Relaxed structures from a DFT study of interstitial N at the Σ5 (210)[001] symmetric tilt grain boundary in fluorite NiSi2

They can include metastable forms and reference structures, such as a clean host or a free molecule. Learned potentials proposed many of the starting structures, and made any amorphous part.

A periodic cell (NNi84Si168), relaxed in r2SCAN with the first 42 atoms held:
253
Lattice="10.7722 0 0 5.3861 12.0437 0 0 0 25.7388" pbc="T T T"
Si 12.147 4.046 0.102
Si 4.014 4.057 0.12
Ni 2.696 5.966 0.09
Si 9.455 10.068 0.102
Si 12.093 10.079 0.12
Ni 10.775 11.988 0.09
Si 9.263 4.115 0.163
Si 6.57 10.136 0.163
Si 6.797 3.93 0.279
Si 14.876 9.952 0.279
Ni 10.621 0.058 0.409
Ni 7.928 6.08 0.409
Si 1.195 1.73 1.262
Si 4.316 1.717 1.298
Si 9.155 1.817 1.287
Si 12.395 7.739 1.298
Si 6.462 7.84 1.287
Si 9.274 7.751 1.262
Ni 6.696 1.787 1.36
Ni 4.003 7.809 1.36
Ni 10.716 3.628 1.915
Ni 8.023 9.65 1.915
Ni 5.268 3.761 1.99
Ni 13.347 9.783 1.99
Si 3.988 5.501 23.761
Si 6.817 5.533 23.784
Si 9.336 5.643 23.813
Si 12.13 5.596 23.805
Si 12.068 11.523 23.761
Si 9.437 11.618 23.805
Si 14.896 11.555 23.784
Si 6.643 11.665 23.813
Ni 5.478 3.757 24.126
Ni 10.667 3.772 24.136
Ni 7.974 9.794 24.136
Ni 13.557 9.779 24.126
Si 9.615 1.795 24.716
Si 6.922 7.817 24.716
Si 6.573 1.77 24.83
Si 3.88 7.792 24.83
Si 2.765 2.062 25.245
Si 10.844 8.084 25.245
Si 12.146 5.44 2.304
Si 3.986 5.639 2.286
Si 9.447 11.464 2.297
Si 12.062 11.661 2.284
Si 6.723 5.468 2.419
Si 9.373 5.47 2.352
Si 6.681 11.494 2.35
Si 14.802 11.491 2.418
Ni 2.703 1.205 3.01
Ni 10.783 7.223 3.007
Ni 8.153 1.214 3.205
Ni 5.463 7.23 3.217
Si 1.347 3.005 3.641
Si 6.716 2.986 3.59
Si 9.423 9.02 3.639
Si 14.799 9.006 3.584
Si 4.013 3.022 3.688
Si 9.457 3.006 3.729
Si 6.764 9.026 3.73
Si 12.09 9.041 3.683
Ni 2.667 4.861 4.146
Ni 10.734 10.881 4.133
Ni 8.106 4.826 4.186
Ni 5.416 10.852 4.186
Si 1.39 0.574 4.828
Si 4.027 0.6 4.825
Si 6.726 0.576 4.847
Si 9.469 6.589 4.824
Si 12.106 6.614 4.818
Si 9.472 0.572 4.874
Si 4.053 6.588 4.876
Si 6.778 6.583 4.894
Ni 5.38 2.372 5.478
Ni 10.842 2.365 5.492
Ni 8.151 8.376 5.488
Ni 13.465 8.39 5.468
Si 4.04 4.205 5.987
Si 6.756 4.167 5.985
Si 9.454 4.18 5.995
Si 12.157 4.202 5.991
Si 6.777 10.205 5.985
Si 9.451 10.228 5.979
Si 12.11 10.227 5.963
Si 14.833 10.192 5.978
Ni 10.794 5.963 6.627
Ni 8.105 11.997 6.633
Ni 13.47 11.981 6.616
Ni 5.42 5.945 6.676
Si 9.452 1.711 7.234
Si 12.146 7.749 7.242
Si 4.066 7.752 7.25
Si 1.383 1.736 7.259
Si 4.065 1.748 7.28
Si 6.739 1.735 7.262
Si 6.791 7.73 7.258
Si 9.46 7.749 7.264
Ni 8.115 3.543 7.745
Ni 5.448 9.565 7.726
Ni 10.78 9.592 7.737
Ni 2.716 3.574 7.766
Si 9.458 5.334 8.42
Si 12.13 5.344 8.419
Si 14.848 11.337 8.382
Si 6.775 11.353 8.424
Si 9.437 11.37 8.43
Si 12.146 11.366 8.416
Si 4.1 5.308 8.483
Si 6.77 5.305 8.476
Ni 10.788 1.073 9.033
Ni 13.5 7.095 9.043
Ni 5.404 1.089 9.069
Ni 8.141 7.106 9.075
Si 1.338 2.944 9.544
Si 9.457 2.899 9.532
Si 6.786 8.921 9.537
Si 12.152 8.951 9.497
Si 4.045 2.94 9.637
Si 6.788 2.895 9.63
Si 4.123 8.918 9.585
Si 9.476 8.97 9.587
Ni 13.522 10.704 10.098
Ni 10.775 4.742 10.232
Ni 8.108 10.732 10.244
Ni 5.449 4.673 10.253
Si 6.738 0.37 10.918
Si 1.283 0.453 10.882
Si 4.085 0.51 10.882
Si 4.066 6.393 10.899
Si 12.206 6.466 10.864
Si 9.43 6.551 10.942
Si 9.519 0.282 10.973
Si 6.865 6.355 10.971
Ni 2.591 2.229 11.245
Ni 5.509 8.224 11.245
Ni 8.198 2.193 11.255
Ni 10.868 8.37 11.292
Si 9.257 4.176 11.832
Si 6.483 10.237 11.832
Si 12.244 4.166 11.945
Si 13.029 9.576 11.901
Si 9.624 10.285 11.969
Si 5.325 3.935 12.371
Ni 2.719 5.902 12.886
Si 3.928 7.907 12.88
Ni 5.315 0.09 12.971
Si 6.712 1.939 12.964
Si 9.556 1.879 13.038
Si 4.036 1.972 12.989
Si 6.904 7.932 13.022
Si 1.278 2.036 13.148
Ni 8.263 5.943 13.15
Si 12.133 7.686 13.058
Si 9.364 8.114 13.14
N 13.229 10.509 13.333
Ni 5.484 11.964 13.251
Si 6.888 4.307 14.116
Si 7.034 10.223 14.124
Si 14.792 10.406 14.145
Si 9.672 4.193 14.155
Ni 12.121 4.201 14.233
Si 3.763 4.255 14.181
Ni 9.49 10.254 14.234
Si 11.824 10.422 14.376
Ni 5.308 8.453 14.703
Ni 8.125 2.399 14.793
Ni 2.779 2.243 14.871
Ni 10.925 8.268 14.852
Si 4.078 0.385 15.173
Si 12.16 6.342 15.232
Si 3.991 6.585 15.161
Si 6.726 6.604 15.19
Si 1.336 0.52 15.292
Si 6.701 0.635 15.266
Si 9.463 0.564 15.282
Si 9.423 6.566 15.27
Ni 5.367 4.815 15.871
Ni 10.671 4.791 16.096
Ni 7.999 10.802 16.082
Ni 13.442 10.914 16.09
Si 6.718 3.025 16.524
Si 12.123 3.027 16.481
Si 9.447 9.04 16.465
Si 14.782 9.06 16.518
Si 4.038 3.005 16.57
Si 9.389 2.994 16.619
Si 6.641 9.026 16.552
Si 12.149 9.03 16.59
Ni 8.017 7.211 17.019
Ni 13.492 7.172 17.018
Ni 5.377 1.183 17.051
Ni 10.761 1.182 17.089
Si 4.052 5.419 17.701
Si 6.682 5.434 17.698
Si 9.412 11.458 17.747
Si 12.102 5.441 17.754
Si 9.355 5.45 17.767
Si 6.697 11.453 17.774
Si 12.091 11.481 17.808
Si 14.79 11.486 17.803
Ni 8.003 3.637 18.376
Ni 2.69 3.656 18.365
Ni 5.323 9.654 18.372
Ni 10.762 9.658 18.367
Si 9.384 7.859 18.847
Si 1.34 1.842 18.878
Si 4.027 1.818 18.88
Si 6.687 1.81 18.899
Si 9.394 1.827 18.899
Si 4.004 7.818 18.868
Si 6.701 7.843 18.865
Si 12.122 7.827 18.864
Ni 2.685 0.054 19.546
Ni 5.364 6.051 19.507
Ni 10.746 6.088 19.532
Ni 8.05 0.057 19.581
Si 6.692 4.266 20.145
Si 9.4 4.29 20.119
Si 6.713 10.304 20.119
Si 14.775 10.291 20.147
Si 4.012 4.26 20.165
Si 12.103 4.282 20.151
Si 9.411 10.288 20.157
Si 12.091 10.277 20.174
Ni 10.745 2.46 20.634
Ni 13.446 8.443 20.643
Ni 8.043 8.467 20.626
Ni 5.355 2.427 20.66
Si 1.341 0.701 21.338
Si 6.711 0.657 21.347
Si 9.404 0.674 21.333
Si 4.032 6.668 21.308
Si 6.701 6.681 21.297
Si 9.418 6.723 21.338
Si 3.999 0.674 21.372
Si 12.071 6.701 21.362
Ni 2.669 4.912 21.948
Ni 8.067 4.924 21.903
Ni 5.377 10.945 21.902
Ni 10.749 10.923 21.955
Si 6.741 3.058 22.433
Si 9.392 3.101 22.417
Si 6.7 9.118 22.411
Si 14.82 9.076 22.427
Si 4.03 3.058 22.518
Si 12.079 3.091 22.511
Si 9.379 9.104 22.507
Si 12.117 9.07 22.515
Ni 2.65 1.311 23.136
Ni 8.067 1.274 23.132
Ni 5.375 7.289 23.112
Ni 10.73 7.331 23.136

A periodic cell (NNi84Si168), relaxed in r2SCAN with the first 42 atoms held:
253
Lattice="10.7722 0 0 5.3861 12.0437 0 0 0 25.7388" pbc="T T T"
Si 12.147 4.046 0.102
Si 4.014 4.057 0.12
Ni 2.696 5.966 0.09
Si 9.455 10.068 0.102
Si 12.093 10.079 0.12
Ni 10.775 11.988 0.09
Si 9.263 4.115 0.163
Si 6.57 10.136 0.163
Si 6.797 3.93 0.279
Si 14.876 9.952 0.279
Ni 10.621 0.058 0.409
Ni 7.928 6.08 0.409
Si 1.195 1.73 1.262
Si 4.316 1.717 1.298
Si 9.155 1.817 1.287
Si 12.395 7.739 1.298
Si 6.462 7.84 1.287
Si 9.274 7.751 1.262
Ni 6.696 1.787 1.36
Ni 4.003 7.809 1.36
Ni 10.716 3.628 1.915
Ni 8.023 9.65 1.915
Ni 5.268 3.761 1.99
Ni 13.347 9.783 1.99
Si 3.988 5.501 23.761
Si 6.817 5.533 23.784
Si 9.336 5.643 23.813
Si 12.13 5.596 23.805
Si 12.068 11.523 23.761
Si 9.437 11.618 23.805
Si 14.896 11.555 23.784
Si 6.643 11.665 23.813
Ni 5.478 3.757 24.126
Ni 10.667 3.772 24.136
Ni 7.974 9.794 24.136
Ni 13.557 9.779 24.126
Si 9.615 1.795 24.716
Si 6.922 7.817 24.716
Si 6.573 1.77 24.83
Si 3.88 7.792 24.83
Si 2.765 2.062 25.245
Si 10.844 8.084 25.245
Si 12.139 5.444 2.305
Si 3.985 5.641 2.286
Si 9.446 11.466 2.304
Si 12.062 11.662 2.289
Si 6.721 5.472 2.423
Si 9.371 5.472 2.358
Si 6.678 11.494 2.357
Si 14.798 11.494 2.42
Ni 2.701 1.21 3.011
Ni 10.779 7.231 3.01
Ni 8.152 1.216 3.218
Ni 5.458 7.238 3.22
Si 6.717 2.994 3.591
Si 12.114 3.01 3.645
Si 9.418 9.029 3.645
Si 14.792 9.012 3.593
Si 4.01 3.03 3.689
Si 9.451 3.016 3.735
Si 6.759 9.036 3.734
Si 12.087 9.05 3.69
Ni 2.659 4.869 4.141
Ni 10.732 10.887 4.143
Ni 8.103 4.839 4.198
Ni 5.403 10.857 4.193
Si 1.377 0.584 4.823
Si 4.022 0.609 4.826
Si 9.464 6.607 4.833
Si 12.104 6.631 4.825
Si 6.727 0.577 4.868
Si 9.462 0.577 4.898
Si 4.038 6.603 4.876
Si 6.771 6.598 4.9
Ni 5.384 2.384 5.477
Ni 10.836 2.379 5.498
Ni 8.143 8.397 5.503
Ni 13.457 8.405 5.483
Si 4.034 4.219 5.978
Si 6.749 4.185 5.996
Si 9.455 4.2 6.009
Si 12.149 4.224 5.993
Si 6.755 10.217 6
Si 9.449 10.243 5.996
Si 12.102 10.238 5.983
Si 14.822 10.203 5.992
Ni 10.795 5.992 6.633
Ni 8.083 12.01 6.621
Ni 5.395 5.963 6.673
Ni 13.463 11.986 6.665
Si 9.445 1.728 7.242
Si 1.376 1.756 7.266
Si 4.045 1.763 7.261
Si 6.732 1.752 7.267
Si 4.05 7.776 7.271
Si 6.76 7.752 7.254
Si 9.462 7.773 7.272
Si 12.14 7.79 7.284
Ni 2.717 3.6 7.756
Ni 8.122 3.568 7.766
Ni 5.422 9.586 7.753
Ni 10.783 9.623 7.77
Si 9.469 5.36 8.442
Si 12.139 5.378 8.423
Si 14.814 11.332 8.444
Si 6.758 11.383 8.424
Si 9.409 11.394 8.419
Si 4.076 5.349 8.491
Si 6.754 5.33 8.461
Si 12.142 11.368 8.485
Ni 5.359 1.108 9.044
Ni 10.781 1.093 9.037
Ni 8.112 7.123 9.046
Ni 13.492 7.147 9.072
Si 1.345 2.964 9.536
Si 6.784 8.956 9.538
Si 6.731 2.918 9.586
Si 9.444 2.907 9.564
Si 4.034 2.981 9.625
Si 4.104 8.947 9.644
Si 9.422 8.994 9.562
Si 12.113 8.984 9.63
Ni 5.442 4.718 10.244
Ni 10.822 4.754 10.234
Ni 13.505 10.716 10.245
Ni 8.085 10.797 10.238
Si 6.657 0.373 10.895
Si 9.493 0.372 10.879
Si 4.064 0.533 10.883
Si 4.055 6.462 10.925
Si 12.178 6.572 10.871
Si 1.234 0.52 10.982
Si 6.858 6.375 10.951
Si 9.379 6.458 10.966
Ni 8.077 2.175 11.211
Ni 2.596 2.303 11.261
Ni 5.545 8.271 11.272
Ni 10.677 8.281 11.265
Si 9.362 4.04 11.819
Si 12.528 4.374 11.931
Si 6.571 10.258 11.857
Si 9.561 10.268 11.958
Si 5.366 3.937 12.334
Si 13.405 10.016 12.371
Ni 5.351 0.041 12.936
Si 6.659 1.942 12.971
Si 4.06 1.962 12.983
Ni 2.792 6.165 12.975
Si 6.948 7.865 13.035
Si 12.176 8.012 12.98
Si 4.057 8.057 12.958
Si 9.236 1.556 13.051
Si 1.254 2.241 13.133
N 10.298 2.994 13.083
Si 9.34 8.083 13.139
Ni 8.353 5.746 13.177
Ni 5.528 12.021 13.241
Si 6.865 4.245 14.142
Si 14.98 10.317 14.142
Si 3.865 4.325 14.164
Si 6.97 10.247 14.165
Ni 9.453 10.259 14.229
Si 11.836 10.332 14.153
Si 9.517 4.114 14.324
Ni 12.365 4.378 14.276
Ni 2.795 2.288 14.837
Ni 10.882 8.291 14.839
Ni 5.484 8.416 14.778
Ni 7.981 2.307 14.865
Si 4.062 0.394 15.145
Si 6.627 0.51 15.239
Si 1.333 0.581 15.24
Si 12.179 6.452 15.181
Si 4.032 6.619 15.173
Si 6.824 6.552 15.211
Si 9.458 0.537 15.288
Si 9.456 6.562 15.262
Ni 5.404 4.825 15.896
Ni 13.466 10.809 15.892
Ni 10.707 4.787 16.067
Ni 7.997 10.851 16.079
Si 1.382 3.046 16.463
Si 4.065 9.02 16.517
Si 9.444 9.07 16.456
Si 4.059 3.002 16.561
Si 6.682 2.999 16.586
Si 9.383 2.975 16.595
Si 6.721 9.037 16.607
Si 12.138 9.006 16.563
Ni 13.501 7.183 17.022
Ni 5.362 1.141 17.059
Ni 10.759 1.185 17.066
Ni 8.077 7.21 17.053
Si 4.057 5.421 17.698
Si 6.715 5.442 17.711
Si 12.121 5.442 17.742
Si 12.124 11.434 17.706
Si 14.778 11.448 17.72
Si 9.403 5.445 17.767
Si 6.699 11.47 17.776
Si 9.396 11.453 17.764
Ni 2.706 3.645 18.357
Ni 8.033 3.638 18.369
Ni 5.334 9.662 18.375
Ni 10.774 9.663 18.353
Si 1.339 1.839 18.867
Si 4.029 1.802 18.88
Si 6.699 1.796 18.881
Si 9.407 1.814 18.886
Si 4.015 7.823 18.873
Si 6.717 7.842 18.87
Si 12.132 7.83 18.86
Si 9.42 7.857 18.863
Ni 8.057 0.028 19.511
Ni 5.373 6.052 19.504
Ni 10.775 6.082 19.542
Ni 2.675 0.053 19.562
Si 6.707 4.266 20.139
Si 9.415 4.29 20.118
Si 12.119 4.273 20.147
Si 6.71 10.306 20.127
Si 9.419 10.292 20.15
Si 14.783 10.285 20.142
Si 4.024 4.256 20.16
Si 12.095 10.272 20.161
Ni 5.372 2.422 20.646
Ni 10.75 2.453 20.63
Ni 13.452 8.443 20.643
Ni 8.053 8.471 20.625
Si 6.725 0.642 21.312
Si 1.34 0.699 21.347
Si 9.401 0.661 21.301
Si 4.036 6.665 21.307
Si 6.709 6.683 21.299
Si 9.428 6.722 21.334
Si 4.004 0.675 21.371
Si 12.086 6.698 21.37
Ni 2.679 4.904 21.948
Ni 8.072 4.926 21.899
Ni 5.373 10.945 21.907
Ni 10.754 10.924 21.95
Si 6.745 3.058 22.43
Si 9.396 3.099 22.411
Si 6.702 9.118 22.411
Si 14.819 9.076 22.428
Si 4.041 3.052 22.512
Si 12.08 3.088 22.509
Si 9.384 9.107 22.509
Si 12.12 9.073 22.511
Ni 2.655 1.311 23.137
Ni 8.07 1.269 23.111
Ni 5.376 7.289 23.11
Ni 10.733 7.332 23.136

A periodic cell (NNi84Si168), relaxed in r2SCAN with the first 42 atoms held:
253
Lattice="10.7722 0 0 5.3861 12.0437 0 0 0 25.7388" pbc="T T T"
Si 12.147 4.046 0.102
Si 4.014 4.057 0.12
Ni 2.696 5.966 0.09
Si 9.455 10.068 0.102
Si 12.093 10.079 0.12
Ni 10.775 11.988 0.09
Si 9.263 4.115 0.163
Si 6.57 10.136 0.163
Si 6.797 3.93 0.279
Si 14.876 9.952 0.279
Ni 10.621 0.058 0.409
Ni 7.928 6.08 0.409
Si 1.195 1.73 1.262
Si 4.316 1.717 1.298
Si 9.155 1.817 1.287
Si 12.395 7.739 1.298
Si 6.462 7.84 1.287
Si 9.274 7.751 1.262
Ni 6.696 1.787 1.36
Ni 4.003 7.809 1.36
Ni 10.716 3.628 1.915
Ni 8.023 9.65 1.915
Ni 5.268 3.761 1.99
Ni 13.347 9.783 1.99
Si 3.988 5.501 23.761
Si 6.817 5.533 23.784
Si 9.336 5.643 23.813
Si 12.13 5.596 23.805
Si 12.068 11.523 23.761
Si 9.437 11.618 23.805
Si 14.896 11.555 23.784
Si 6.643 11.665 23.813
Ni 5.478 3.757 24.126
Ni 10.667 3.772 24.136
Ni 7.974 9.794 24.136
Ni 13.557 9.779 24.126
Si 9.615 1.795 24.716
Si 6.922 7.817 24.716
Si 6.573 1.77 24.83
Si 3.88 7.792 24.83
Si 2.765 2.062 25.245
Si 10.844 8.084 25.245
Si 12.139 5.441 2.305
Si 3.98 5.638 2.284
Si 9.447 11.464 2.299
Si 12.063 11.662 2.28
Si 6.719 5.471 2.421
Si 9.37 5.469 2.357
Si 6.68 11.494 2.352
Si 14.8 11.492 2.418
Ni 2.703 1.208 3.009
Ni 10.779 7.225 3.012
Ni 8.151 1.215 3.208
Ni 5.45 7.232 3.215
Si 6.714 2.987 3.593
Si 12.116 3.011 3.635
Si 9.418 9.023 3.64
Si 14.791 9.009 3.594
Si 4.011 3.028 3.69
Si 9.448 3.014 3.724
Si 6.752 9.028 3.724
Si 12.09 9.041 3.688
Ni 2.658 4.865 4.146
Ni 10.74 10.883 4.132
Ni 8.098 4.832 4.194
Ni 5.411 10.856 4.189
Si 1.385 0.581 4.822
Si 4.033 0.603 4.818
Si 9.459 6.596 4.83
Si 12.098 6.622 4.83
Si 6.727 0.58 4.854
Si 9.465 0.574 4.881
Si 4.036 6.597 4.876
Si 6.76 6.586 4.895
Ni 5.382 2.377 5.482
Ni 10.833 2.379 5.473
Ni 8.126 8.379 5.48
Ni 13.451 8.396 5.486
Si 4.034 4.213 5.983
Si 6.745 4.181 5.996
Si 9.448 4.188 6.001
Si 12.147 4.213 5.993
Si 6.761 10.206 5.99
Si 9.439 10.226 5.962
Si 12.096 10.23 5.976
Si 14.823 10.195 5.98
Ni 10.785 5.975 6.637
Ni 8.111 12 6.619
Ni 13.468 11.986 6.639
Ni 5.394 5.959 6.672
Si 9.442 1.733 7.216
Si 1.397 1.756 7.218
Si 6.741 1.744 7.275
Si 4.068 1.755 7.279
Si 6.757 7.745 7.252
Si 9.426 7.75 7.259
Si 4.039 7.759 7.273
Si 12.128 7.767 7.282
Ni 5.423 9.577 7.745
Ni 10.736 9.583 7.728
Ni 2.716 3.587 7.763
Ni 8.107 3.565 7.76
Si 9.453 5.356 8.433
Si 12.12 5.354 8.432
Si 12.092 11.343 8.401
Si 14.807 11.321 8.416
Si 6.773 11.363 8.39
Si 9.436 11.382 8.421
Si 4.092 5.326 8.496
Si 6.743 5.32 8.47
Ni 10.81 1.102 8.969
Ni 5.411 1.099 9.078
Ni 8.093 7.12 9.054
Ni 13.481 7.091 9.073
Si 9.477 2.921 9.525
Si 1.363 2.976 9.548
Si 4.089 2.975 9.606
Si 4.061 8.909 9.611
Si 12.065 8.927 9.582
Si 6.755 8.95 9.564
Si 9.41 8.985 9.57
Si 6.8 2.903 9.66
Ni 13.397 10.659 10.09
Ni 10.781 4.738 10.246
Ni 8.077 10.784 10.242
Ni 5.454 4.696 10.266
Si 9.466 0.36 10.694
Si 1.458 0.609 10.689
Si 6.757 0.343 10.942
Si 4.106 0.524 10.892
Si 4.029 6.412 10.942
Si 9.362 6.504 10.929
Si 12.176 6.535 10.909
Si 6.85 6.366 10.962
Ni 2.683 2.333 11.25
Ni 8.249 2.171 11.272
Ni 5.501 8.213 11.26
Ni 10.704 8.273 11.264
Si 9.242 4.19 11.84
Si 6.31 10.403 11.79
Si 9.675 10.28 11.934
N 15.513 11.273 11.889
Si 12.291 4.242 11.964
Si 13.919 10.122 12.254
Si 5.317 3.945 12.372
Ni 5.441 0.042 12.975
Si 4.1 1.945 13.004
Si 6.736 1.97 12.964
Ni 13.451 6.091 12.979
Si 6.887 7.905 13.034
Si 4.036 7.985 12.985
Si 12.239 8.113 12.953
Si 1.335 2.037 13.139
Si 9.562 1.982 13.112
Si 9.335 8.128 13.133
Ni 8.256 5.915 13.249
Ni 0.058 0.069 13.639
Si 11.975 10.326 14.05
Si 6.868 4.297 14.146
Si 7.004 10.245 14.097
Si 9.669 4.19 14.177
Ni 12.155 4.201 14.219
Si 3.776 4.308 14.164
Ni 9.428 10.259 14.184
Si 14.943 10.288 14.383
Ni 8.073 2.419 14.839
Ni 10.902 8.309 14.823
Ni 5.46 8.391 14.811
Ni 2.845 2.261 14.868
Si 12.166 6.416 15.117
Si 4.103 0.363 15.157
Si 6.696 0.559 15.182
Si 4.014 6.598 15.193
Si 6.809 6.561 15.229
Si 9.461 6.589 15.274
Si 1.388 0.58 15.398
Si 9.409 0.597 15.369
Ni 5.373 4.83 15.897
Ni 13.401 10.828 15.969
Ni 10.706 4.807 16.079
Ni 8.021 10.816 16.09
Si 1.368 3.027 16.465
Si 9.461 9.053 16.453
Si 4.079 3.002 16.576
Si 6.707 3.027 16.552
Si 9.401 3.013 16.627
Si 4.04 9.016 16.555
Si 6.725 9.024 16.609
Si 12.107 9.013 16.575
Ni 5.411 1.15 17.032
Ni 13.481 7.18 17.01
Ni 10.752 1.208 17.148
Ni 8.085 7.199 17.059
Si 4.045 5.425 17.705
Si 6.704 5.443 17.706
Si 12.121 5.443 17.741
Si 14.775 11.464 17.738
Si 9.401 5.439 17.774
Si 12.1 11.43 17.751
Si 6.699 11.463 17.775
Si 9.427 11.454 17.758
Ni 2.702 3.643 18.357
Ni 8.017 3.647 18.385
Ni 10.758 9.647 18.383
Ni 5.329 9.663 18.375
Si 1.343 1.85 18.904
Si 4.044 1.805 18.864
Si 6.705 1.799 18.878
Si 9.394 1.837 18.922
Si 4.005 7.818 18.875
Si 6.719 7.843 18.87
Si 9.411 7.847 18.876
Si 12.126 7.824 18.86
Ni 8.057 0.035 19.531
Ni 2.691 0.056 19.549
Ni 5.367 6.058 19.505
Ni 10.776 6.073 19.546
Si 6.696 4.272 20.145
Si 9.413 4.288 20.127
Si 6.717 10.308 20.125
Si 14.782 10.288 20.147
Si 4.024 4.257 20.159
Si 12.118 4.269 20.152
Si 9.412 10.288 20.159
Si 12.095 10.273 20.167
Ni 5.369 2.422 20.644
Ni 13.45 8.442 20.644
Ni 8.045 8.467 20.635
Ni 10.747 2.462 20.659
Si 6.72 0.646 21.321
Si 1.345 0.702 21.34
Si 9.403 0.665 21.312
Si 4.035 6.668 21.311
Si 6.702 6.683 21.302
Si 9.426 6.721 21.336
Si 4.007 0.675 21.372
Si 12.085 6.697 21.371
Ni 2.682 4.905 21.948
Ni 8.068 4.928 21.903
Ni 5.379 10.947 21.906
Ni 10.754 10.923 21.953
Si 6.742 3.057 22.428
Si 9.389 3.103 22.423
Si 6.699 9.118 22.415
Si 14.821 9.078 22.428
Si 4.04 3.052 22.513
Si 12.083 3.091 22.519
Si 9.383 9.106 22.51
Si 12.119 9.071 22.512
Ni 2.656 1.31 23.136
Ni 8.067 1.27 23.116
Ni 5.375 7.29 23.114
Ni 10.733 7.331 23.136
